Relaxed point defects in Y2C3O9 (Amm2)

Each is one defect in a periodic cell, named by the atoms that it adds and removes. Nearby atoms may have rearranged, and its site needn't be the most stable one. Unless it was free, the lattice is the bulk crystal's, which may come from another functional.

One interstitial He atom (C3HeO9Y2), relaxed in r2SCAN with the lattice free:
15
Lattice="4.7705 0 0 0 5.3324 3.6331 0 -5.3324 3.6331" pbc="T T T"
O 2.385 0 0.402
C 2.385 0 1.707
O 2.385 -1.133 2.286
O 2.385 1.133 2.286
He 0 0 3.222
Y 2.385 -3.059 3.613
Y 2.385 3.059 3.613
O 0 -3.175 4.05
O 0 3.175 4.05
C 0 -2.208 4.916
C 0 2.208 4.916
O 1.134 -1.757 5.28
O 3.636 -1.757 5.28
O 1.134 1.757 5.28
O 3.636 1.757 5.28
